Relaxed structures: Pnma Co2Si(100) on P2/c InTaO4(010)

2 cells of Co2Si(100) on 2 of InTaO4(010), with [001] along [101]; the film is strained by +2.3% and −4.5% in the plane and +1.2% along its normal. The learned potential PET-MAD placed the film on the substrate, for up to three pairs of terminations. DFT then relaxed up to 6 Å on each side of the interface, with the rest of the substrate held and the rest of the film rigid, and the same atoms of each slab alone.

The interface (40 Co, 16 In, 64 O, 20 Si and 16 Ta atoms), relaxed in r2SCAN+rVV10:
156
Lattice="-4.7176 5.1607 0 -4.957 -5.1607 0 0 0 48" pbc="T T F"
O -3.653 -2.883 6.731
O -6.085 0.309 6.73
O -1.248 0.31 6.73
O -3.533 2.278 6.731
In -4.87 -1.286 7.268
In -4.75 3.875 7.268
Ta -7.229 1.293 7.849
Ta -2.392 1.293 7.849
O -6.254 -2.307 8.368
O -8.32 -0.267 8.368
O -3.482 -0.267 8.368
O -6.134 2.853 8.368
O -3.53 -2.885 9.515
O -6.207 0.305 9.517
O -1.37 0.306 9.517
O -3.411 2.276 9.515
Ta -7.286 -1.29 9.963
Ta -2.449 -1.29 9.963
In -4.927 -3.871 10.769
In -4.808 1.29 10.769
O -6.051 -2.075 11.143
O -8.523 -0.507 11.142
O -3.686 -0.507 11.142
O -5.931 3.086 11.143
O -3.745 -3.091 12.497
O -5.989 0.511 12.497
O -1.152 0.511 12.497
O -3.626 2.07 12.497
In -4.867 -1.29 12.838
In -4.747 3.87 12.838
Ta -7.226 1.29 13.698
Ta -2.389 1.29 13.698
O -6.269 -2.255 14.11
O -8.303 -0.326 14.11
O -3.466 -0.326 14.11
O -6.149 2.906 14.11
O -3.526 -2.906 15.29
O -6.209 0.326 15.29
O -1.372 0.326 15.29
O -3.406 2.255 15.29
Ta -7.286 -1.29 15.703
Ta -2.449 -1.29 15.703
In -4.927 -3.87 16.562
In -4.807 1.29 16.562
O -6.049 -2.07 16.903
O -8.523 -0.511 16.903
O -3.685 -0.511 16.903
O -5.929 3.091 16.903
O -3.745 -3.091 18.279
O -5.989 0.511 18.279
O -1.152 0.511 18.279
O -3.626 2.07 18.279
In -4.867 -1.29 18.62
In -4.747 3.87 18.62
Ta -7.226 1.29 19.479
Ta -2.389 1.29 19.479
O -6.269 -2.255 19.892
O -8.303 -0.326 19.892
O -3.466 -0.326 19.892
O -6.149 2.906 19.892
O -3.526 -2.906 21.072
O -6.209 0.326 21.072
O -1.372 0.326 21.072
O -3.406 2.255 21.072
Ta -7.286 -1.29 21.484
Ta -2.449 -1.29 21.484
In -4.927 -3.87 22.344
In -4.807 1.29 22.344
O -6.049 -2.07 22.685
O -8.523 -0.511 22.685
O -3.685 -0.511 22.685
O -5.929 3.091 22.685
O -3.6 2.064 24.046
O -3.741 -3.073 24.055
O -5.998 0.519 24.058
O -1.141 0.517 24.078
In -4.867 -1.27 24.402
In -4.742 3.855 24.366
Ta -7.241 1.303 25.265
Ta -2.371 1.305 25.278
O -8.351 -0.302 25.646
O -3.427 -0.322 25.648
O -6.138 2.91 25.649
O -6.269 -2.232 25.663
O -6.161 0.305 26.829
O -3.529 2.295 26.797
O -3.492 -2.951 26.871
O -1.356 0.398 26.946
Ta -7.358 -1.251 27.189
Ta -2.379 -1.277 27.204
In -4.807 1.287 28.168
In -4.84 -3.754 28.328
O -6.395 -2.272 28.423
O -3.733 -0.718 28.36
O -5.922 3.147 28.488
O -8.278 -0.343 28.555
Co -4.425 -0.513 30.035
Co -1.993 2.068 30.021
Co -7.89 0.317 30.325
Co -5.377 3.068 30.303
Co -4.758 -2.942 30.984
Si -6.291 -1.219 31.123
Si -3.841 1.42 31.071
Co -2.311 -0.326 31.157
Si -2.649 -2.577 31.301
Si -0.203 0.041 31.44
Co -5.89 0.92 31.718
Co -3.421 3.524 31.766
Co -4.291 -0.899 32.373
Co -1.784 1.735 32.359
Co -8.138 0.831 32.708
Co -5.678 3.356 32.725
Co -6.516 -0.988 33.4
Co -4.029 1.587 33.371
Si -4.966 -2.729 33.519
Si -2.493 -0.141 33.513
Si -6.104 1.175 33.977
Si -3.623 3.74 34.016
Co -0.429 0.282 34.137
Co -2.912 -2.284 34.16
Co -4.539 -0.481 34.759
Co -2.057 2.088 34.758
Co -7.86 0.425 35.161
Co -5.388 2.994 35.169
Co -4.779 -2.938 35.796
Co -2.301 -0.357 35.796
Si -6.317 -1.225 35.939
Si -3.839 1.355 35.939
Si -2.717 -2.511 36.422
Si -0.239 0.069 36.422
Co -5.896 0.927 36.576
Co -3.418 3.508 36.576
Co -4.29 -0.855 37.179
Co -1.812 1.725 37.179
Co -8.127 0.781 37.575
Co -5.648 3.362 37.575
Co -6.522 -0.992 38.233
Co -4.043 1.589 38.233
Si -4.982 -2.718 38.289
Si -2.503 -0.138 38.289
Co -2.922 -2.291 38.918
Co -0.444 0.289 38.918
Si -6.077 1.137 38.885
Si -3.599 3.717 38.885
Co -4.519 -0.541 39.622
Co -2.04 2.039 39.622
Co -7.918 0.49 40.009
Co -5.44 3.07 40.009
Co -4.785 -2.947 40.532
Co -2.306 -0.367 40.532
Si -6.349 -1.2 40.655
Si -3.871 1.381 40.655
Si -2.683 -2.561 41.156
Si -0.205 0.019 41.156
Co -5.915 0.935 41.293
Co -3.436 3.515 41.293

The strained slab of Pnma Co2Si(100) alone (40 Co and 20 Si atoms), relaxed in r2SCAN+rVV10:
60
Lattice="-4.7176 5.1607 0 -4.957 -5.1607 0 0 0 25.6" pbc="T T F"
Co -4.275 -0.689 7.228
Co -1.8 1.892 7.231
Co -7.767 0.51 7.469
Co -5.301 3.081 7.469
Si -6.291 -1.157 8.041
Si -3.816 1.423 8.04
Si -2.613 -2.507 8.223
Si -0.131 0.069 8.194
Co -4.742 -2.865 8.337
Co -2.262 -0.279 8.336
Co -5.832 0.952 8.812
Co -3.355 3.536 8.803
Co -4.249 -0.819 9.505
Co -1.771 1.762 9.504
Co -8.115 0.821 9.806
Co -5.632 3.409 9.806
Co -6.479 -0.956 10.442
Co -4.001 1.625 10.442
Si -4.938 -2.686 10.655
Si -2.46 -0.105 10.656
Si -6.076 1.206 11.057
Si -3.597 3.787 11.055
Co -2.873 -2.26 11.258
Co -0.395 0.321 11.262
Co -4.516 -0.443 11.862
Co -2.038 2.137 11.862
Co -7.821 0.441 12.256
Co -5.342 3.021 12.256
Co -4.744 -2.909 12.902
Co -2.265 -0.328 12.902
Si -6.282 -1.196 13.045
Si -3.803 1.384 13.045
Si -2.682 -2.482 13.528
Si -0.203 0.098 13.528
Co -5.861 0.956 13.682
Co -3.382 3.537 13.682
Co -4.255 -0.826 14.285
Co -1.776 1.754 14.285
Co -8.091 0.81 14.681
Co -5.613 3.391 14.681
Co -6.486 -0.963 15.339
Co -4.008 1.618 15.339
Si -4.946 -2.689 15.396
Si -2.467 -0.109 15.396
Co -2.886 -2.262 16.024
Co -0.408 0.318 16.024
Si -6.042 1.165 15.991
Si -3.563 3.746 15.991
Co -4.483 -0.512 16.728
Co -2.005 2.068 16.728
Co -7.883 0.519 17.115
Co -5.404 3.099 17.115
Co -4.749 -2.918 17.638
Co -2.271 -0.338 17.638
Si -6.314 -1.171 17.761
Si -3.835 1.41 17.761
Si -2.648 -2.532 18.262
Si -0.169 0.048 18.262
Co -5.879 0.964 18.399
Co -3.401 3.544 18.399

The interface (40 Co, 16 In, 64 O, 20 Si and 16 Ta atoms), relaxed in r2SCAN+rVV10:
156
Lattice="-4.7176 5.1607 0 -4.957 -5.1607 0 0 0 48" pbc="T T F"
O -3.653 -2.883 6.64
O -6.085 0.309 6.64
O -1.248 0.31 6.64
O -3.533 2.278 6.64
In -4.87 -1.286 7.177
In -4.75 3.875 7.177
Ta -7.229 1.293 7.759
Ta -2.392 1.293 7.759
O -6.254 -2.307 8.278
O -8.32 -0.267 8.278
O -3.482 -0.267 8.278
O -6.134 2.853 8.278
O -3.53 -2.885 9.425
O -6.207 0.305 9.426
O -1.37 0.306 9.426
O -3.411 2.276 9.425
Ta -7.286 -1.29 9.872
Ta -2.449 -1.29 9.872
In -4.927 -3.871 10.678
In -4.808 1.29 10.678
O -6.051 -2.075 11.053
O -8.523 -0.507 11.052
O -3.686 -0.507 11.052
O -5.931 3.086 11.053
O -3.745 -3.091 12.407
O -5.989 0.511 12.407
O -1.152 0.511 12.407
O -3.626 2.07 12.407
In -4.867 -1.29 12.748
In -4.747 3.87 12.748
Ta -7.226 1.29 13.607
Ta -2.389 1.29 13.607
O -6.269 -2.255 14.02
O -8.303 -0.326 14.02
O -3.466 -0.326 14.02
O -6.149 2.906 14.02
O -3.526 -2.906 15.2
O -6.209 0.326 15.2
O -1.372 0.326 15.2
O -3.406 2.255 15.2
Ta -7.286 -1.29 15.612
Ta -2.449 -1.29 15.612
In -4.927 -3.87 16.472
In -4.807 1.29 16.472
O -6.049 -2.07 16.813
O -8.523 -0.511 16.813
O -3.685 -0.511 16.813
O -5.929 3.091 16.813
O -3.745 -3.091 18.188
O -5.989 0.511 18.188
O -1.152 0.511 18.188
O -3.626 2.07 18.188
In -4.867 -1.29 18.529
In -4.747 3.87 18.529
Ta -7.226 1.29 19.389
Ta -2.389 1.29 19.389
O -6.269 -2.255 19.801
O -8.303 -0.326 19.801
O -3.466 -0.326 19.801
O -6.149 2.906 19.801
O -3.526 -2.906 20.981
O -6.209 0.326 20.981
O -1.372 0.326 20.981
O -3.406 2.255 20.981
Ta -7.286 -1.29 21.394
Ta -2.449 -1.29 21.394
In -4.927 -3.87 22.253
In -4.807 1.29 22.253
O -6.049 -2.07 22.594
O -8.523 -0.511 22.594
O -3.685 -0.511 22.594
O -5.929 3.091 22.594
O -3.753 -3.082 23.966
O -6.002 0.511 23.957
O -1.156 0.495 23.963
O -3.604 2.058 23.987
In -4.872 -1.278 24.33
In -4.741 3.857 24.258
Ta -7.229 1.313 25.172
Ta -2.366 1.265 25.189
O -8.326 -0.324 25.523
O -6.14 2.908 25.508
O -6.241 -2.284 25.62
O -3.474 -0.322 25.629
O -6.179 0.289 26.705
O -3.521 -2.913 26.784
O -1.33 0.361 26.798
O -3.409 2.194 26.801
Ta -7.404 -1.267 27.071
Ta -2.338 -1.317 27.152
In -4.732 1.042 28.043
In -4.978 -3.709 28.188
O -5.82 3.005 28.227
O -8.539 -0.455 28.268
O -6.325 -1.814 28.593
O -3.414 -0.652 28.555
Co -5.812 2.353 29.973
Co -8.419 -0.148 30.107
Si -6.627 -1.832 30.345
Co -2.795 -0.98 30.447
Co -5.252 -3.597 30.711
Si -4.313 0.767 30.795
Si -3.174 -3.12 31.061
Si -0.769 -0.558 31.173
Co -3.818 2.98 31.327
Co -6.428 0.284 31.36
Co -4.803 -1.412 31.875
Co -2.329 1.194 31.896
Co -6.157 2.784 32.313
Co -8.62 0.187 32.403
Co -6.977 -1.6 32.942
Si -2.993 -0.708 33.036
Co -4.547 1.018 33.017
Si -5.453 -3.303 33.096
Si -6.593 0.548 33.627
Si -4.095 3.16 33.595
Co -3.387 -2.871 33.714
Co -0.931 -0.311 33.724
Co -5.015 -1.094 34.323
Co -2.542 1.496 34.316
Co -8.354 -0.186 34.786
Co -5.873 2.408 34.76
Co -2.786 -0.956 35.35
Co -5.263 -3.54 35.362
Si -6.795 -1.825 35.517
Si -4.316 0.755 35.517
Si -3.197 -3.116 36.008
Si -0.718 -0.536 36.008
Co -6.376 0.332 36.15
Co -3.898 2.913 36.15
Co -4.768 -1.455 36.745
Co -2.29 1.125 36.745
Co -8.605 0.176 37.162
Co -6.127 2.756 37.162
Co -6.995 -1.594 37.814
Co -4.517 0.987 37.814
Si -5.455 -3.325 37.86
Si -2.977 -0.744 37.86
Si -6.579 0.567 38.442
Si -4.1 3.147 38.442
Co -3.405 -2.882 38.516
Co -0.926 -0.301 38.516
Co -5.02 -1.108 39.148
Co -2.541 1.472 39.148
Co -8.394 -0.112 39.614
Co -5.916 2.468 39.614
Co -5.258 -3.529 40.118
Co -2.78 -0.949 40.118
Si -6.791 -1.84 40.417
Si -4.312 0.74 40.417
Si -3.172 -3.111 40.832
Si -0.694 -0.531 40.832
Co -6.398 0.339 40.862
Co -3.92 2.919 40.862
Co -4.735 -1.457 41.393
Co -2.256 1.124 41.393

The strained slab of Pnma Co2Si(100) alone (40 Co and 20 Si atoms), relaxed in r2SCAN+rVV10:
60
Lattice="-4.7176 5.1607 0 -4.957 -5.1607 0 0 0 25.6" pbc="T T F"
Co -8.294 -0.216 7.147
Co -5.815 2.366 7.147
Co -5.228 -3.563 7.691
Si -6.745 -1.86 7.687
Co -2.749 -0.983 7.691
Si -4.266 0.721 7.687
Si -3.16 -3.144 8.146
Si -0.682 -0.563 8.149
Co -6.365 0.32 8.443
Co -3.887 2.901 8.444
Co -4.781 -1.413 8.92
Co -2.302 1.167 8.92
Co -8.588 0.164 9.405
Co -6.11 2.744 9.405
Co -6.975 -1.606 10.021
Co -4.497 0.974 10.021
Si -5.432 -3.322 10.097
Si -2.954 -0.742 10.097
Co -3.369 -2.908 10.75
Co -0.89 -0.328 10.749
Si -6.547 0.533 10.692
Si -4.069 3.113 10.693
Co -4.987 -1.119 11.359
Co -2.509 1.461 11.359
Co -8.328 -0.201 11.817
Co -5.849 2.379 11.817
Co -5.237 -3.566 12.395
Co -2.758 -0.985 12.395
Si -6.768 -1.851 12.561
Si -4.289 0.729 12.561
Si -3.17 -3.142 13.051
Si -0.691 -0.561 13.051
Co -6.349 0.306 13.193
Co -3.871 2.887 13.193
Co -4.741 -1.481 13.789
Co -2.263 1.099 13.789
Co -8.579 0.15 14.206
Co -6.1 2.731 14.206
Si -5.428 -3.35 14.903
Co -6.969 -1.619 14.857
Si -2.95 -0.77 14.903
Co -4.49 0.961 14.857
Si -6.552 0.541 15.486
Si -4.073 3.122 15.486
Co -3.378 -2.907 15.559
Co -0.899 -0.327 15.559
Co -4.993 -1.134 16.191
Co -2.514 1.447 16.191
Co -8.367 -0.138 16.657
Co -5.889 2.443 16.657
Co -5.231 -3.555 17.162
Co -2.753 -0.974 17.162
Si -6.764 -1.866 17.46
Si -4.285 0.714 17.46
Si -3.145 -3.137 17.875
Si -0.667 -0.557 17.875
Co -6.371 0.313 17.905
Co -3.893 2.893 17.905
Co -4.708 -1.482 18.436
Co -2.229 1.098 18.436

The interface (40 Co, 16 In, 64 O, 20 Si and 16 Ta atoms), relaxed in r2SCAN+rVV10:
156
Lattice="-4.7176 5.1607 0 -4.957 -5.1607 0 0 0 48" pbc="T T F"
O -3.653 -2.883 6.706
O -6.085 0.309 6.706
O -1.248 0.31 6.706
O -3.533 2.278 6.706
In -4.87 -1.286 7.243
In -4.75 3.875 7.243
Ta -7.229 1.293 7.825
Ta -2.392 1.293 7.825
O -6.254 -2.307 8.344
O -8.32 -0.267 8.344
O -3.482 -0.267 8.344
O -6.134 2.853 8.344
O -3.53 -2.885 9.491
O -6.207 0.305 9.492
O -1.37 0.306 9.492
O -3.411 2.276 9.491
Ta -7.286 -1.29 9.938
Ta -2.449 -1.29 9.938
In -4.927 -3.871 10.745
In -4.808 1.29 10.745
O -6.051 -2.075 11.119
O -8.523 -0.507 11.118
O -3.686 -0.507 11.118
O -5.931 3.086 11.119
O -3.745 -3.091 12.473
O -5.989 0.511 12.473
O -1.152 0.511 12.473
O -3.626 2.07 12.473
In -4.867 -1.29 12.814
In -4.747 3.87 12.814
Ta -7.226 1.29 13.673
Ta -2.389 1.29 13.673
O -6.269 -2.255 14.086
O -8.303 -0.326 14.086
O -3.466 -0.326 14.086
O -6.149 2.906 14.086
O -3.526 -2.906 15.266
O -6.209 0.326 15.266
O -1.372 0.326 15.266
O -3.406 2.255 15.266
Ta -7.286 -1.29 15.678
Ta -2.449 -1.29 15.678
In -4.927 -3.87 16.538
In -4.807 1.29 16.538
O -6.049 -2.07 16.879
O -8.523 -0.511 16.879
O -3.685 -0.511 16.879
O -5.929 3.091 16.879
O -3.745 -3.091 18.254
O -5.989 0.511 18.254
O -1.152 0.511 18.254
O -3.626 2.07 18.254
In -4.867 -1.29 18.596
In -4.747 3.87 18.596
Ta -7.226 1.29 19.455
Ta -2.389 1.29 19.455
O -6.269 -2.255 19.867
O -8.303 -0.326 19.867
O -3.466 -0.326 19.867
O -6.149 2.906 19.867
O -3.526 -2.906 21.047
O -6.209 0.326 21.047
O -1.372 0.326 21.047
O -3.406 2.255 21.047
Ta -7.286 -1.29 21.46
Ta -2.449 -1.29 21.46
In -4.927 -3.87 22.319
In -4.807 1.29 22.319
O -6.049 -2.07 22.66
O -8.523 -0.511 22.66
O -3.685 -0.511 22.66
O -5.929 3.091 22.66
O -3.699 -3.122 24.002
O -3.635 2.125 23.998
O -5.963 0.485 24.052
O -1.171 0.559 24.057
In -4.853 -1.345 24.377
In -4.772 3.91 24.351
Ta -7.192 1.256 25.244
Ta -2.44 1.363 25.234
O -8.342 -0.305 25.648
O -3.519 -0.261 25.604
O -6.163 2.932 25.624
O -6.266 -2.227 25.71
O -3.642 -2.824 26.644
O -1.427 0.354 26.825
O -3.471 2.297 26.79
O -6.298 0.398 26.959
Ta -2.479 -1.266 27.104
Ta -7.365 -1.215 27.278
In -4.903 -3.768 27.925
O -8.655 -0.6 28.437
O -3.795 -0.64 28.418
O -6.241 2.982 28.416
In -4.599 1.539 28.465
O -6.352 -2.176 28.644
Co -4.713 -4.88 30.099
Si -6.357 -3.099 30.188
Si -3.748 -0.719 30.176
Co -6.942 2.755 30.191
Co -3.471 1.499 30.808
Si -7.454 0.707 30.885
Co -5.85 -0.945 31.049
Si -4.97 3.343 30.951
Co -4.3 -2.735 31.447
Co -1.843 -0.126 31.439
Co -8.084 -1.179 31.912
Co -5.642 1.411 31.944
Co -6.508 -2.964 32.509
Si -4.944 -4.67 32.594
Si -2.479 -2.072 32.63
Co -4.017 -0.365 32.566
Si -3.615 1.795 33.139
Si -6.07 -0.809 33.253
Co -7.626 0.921 33.3
Co -5.142 3.525 33.314
Co -4.532 -2.46 33.915
Co -2.038 0.145 33.893
Co -7.868 -1.544 34.339
Co -5.375 1.059 34.342
Co -4.768 -4.887 34.927
Co -2.293 -2.313 34.93
Si -6.3 -3.182 35.094
Si -3.816 -0.598 35.079
Si -7.421 0.688 35.579
Si -4.942 3.268 35.579
Co -5.883 -1.025 35.721
Co -3.404 1.555 35.721
Co -4.257 -2.818 36.352
Co -1.778 -0.238 36.352
Co -8.136 -1.153 36.732
Co -5.658 1.427 36.732
Co -6.494 -2.962 37.366
Co -4.015 -0.382 37.366
Si -4.967 -4.669 37.531
Si -2.489 -2.088 37.531
Si -6.085 -0.8 37.955
Si -3.607 1.78 37.955
Co -7.625 0.926 38.18
Co -5.147 3.506 38.18
Co -4.54 -2.446 38.793
Co -2.061 0.134 38.793
Co -7.864 -1.514 39.098
Co -5.386 1.066 39.098
Co -4.741 -4.902 39.8
Co -2.262 -2.322 39.8
Si -6.239 -3.202 40.285
Co -5.896 -0.966 40.306
Si -3.761 -0.621 40.285
Co -3.417 1.614 40.306
Si -7.453 0.749 40.563
Si -4.975 3.33 40.563
Co -4.242 -2.738 41.115
Co -1.764 -0.158 41.115
Co -7.902 -1.386 41.369
Co -5.423 1.195 41.369

The strained slab of Pnma Co2Si(100) alone (40 Co and 20 Si atoms), relaxed in r2SCAN+rVV10:
60
Lattice="-4.7176 5.1607 0 -4.957 -5.1607 0 0 0 25.6" pbc="T T F"
Co -4.801 -4.869 7.249
Co -2.321 -2.298 7.247
Si -6.295 -3.221 7.353
Si -3.81 -0.65 7.353
Si -7.47 0.728 7.836
Si -4.995 3.314 7.839
Co -5.914 -1.014 8.001
Co -3.441 1.563 7.997
Co -4.34 -2.735 8.499
Co -1.861 -0.154 8.5
Co -8.126 -1.191 8.886
Co -5.648 1.391 8.889
Si -4.966 -4.68 9.623
Co -6.528 -2.95 9.602
Si -2.488 -2.1 9.621
Co -4.049 -0.371 9.603
Si -6.111 -0.793 10.232
Si -3.633 1.787 10.228
Co -7.647 0.924 10.297
Co -5.168 3.506 10.295
Co -4.549 -2.446 10.931
Co -2.07 0.137 10.931
Co -7.896 -1.519 11.346
Co -5.416 1.062 11.347
Co -4.797 -4.887 11.935
Co -2.318 -2.307 11.934
Si -6.324 -3.175 12.113
Si -3.845 -0.595 12.113
Si -7.45 0.696 12.591
Si -4.972 3.276 12.591
Co -5.912 -1.017 12.733
Co -3.434 1.564 12.733
Co -4.286 -2.81 13.364
Co -1.808 -0.23 13.364
Co -8.166 -1.145 13.744
Co -5.687 1.436 13.744
Co -6.523 -2.954 14.378
Co -4.045 -0.374 14.378
Si -4.996 -4.66 14.544
Si -2.518 -2.08 14.544
Si -6.115 -0.792 14.968
Si -3.636 1.788 14.968
Co -7.655 0.934 15.192
Co -5.176 3.515 15.192
Co -4.569 -2.438 15.805
Co -2.091 0.142 15.805
Co -7.894 -1.506 16.11
Co -5.415 1.074 16.11
Co -4.77 -4.894 16.812
Co -2.292 -2.313 16.812
Si -6.269 -3.193 17.297
Co -5.925 -0.958 17.319
Si -3.79 -0.613 17.297
Co -3.447 1.622 17.319
Si -7.482 0.757 17.575
Si -5.004 3.338 17.575
Co -4.271 -2.73 18.127
Co -1.793 -0.15 18.127
Co -7.931 -1.377 18.381
Co -5.453 1.203 18.381
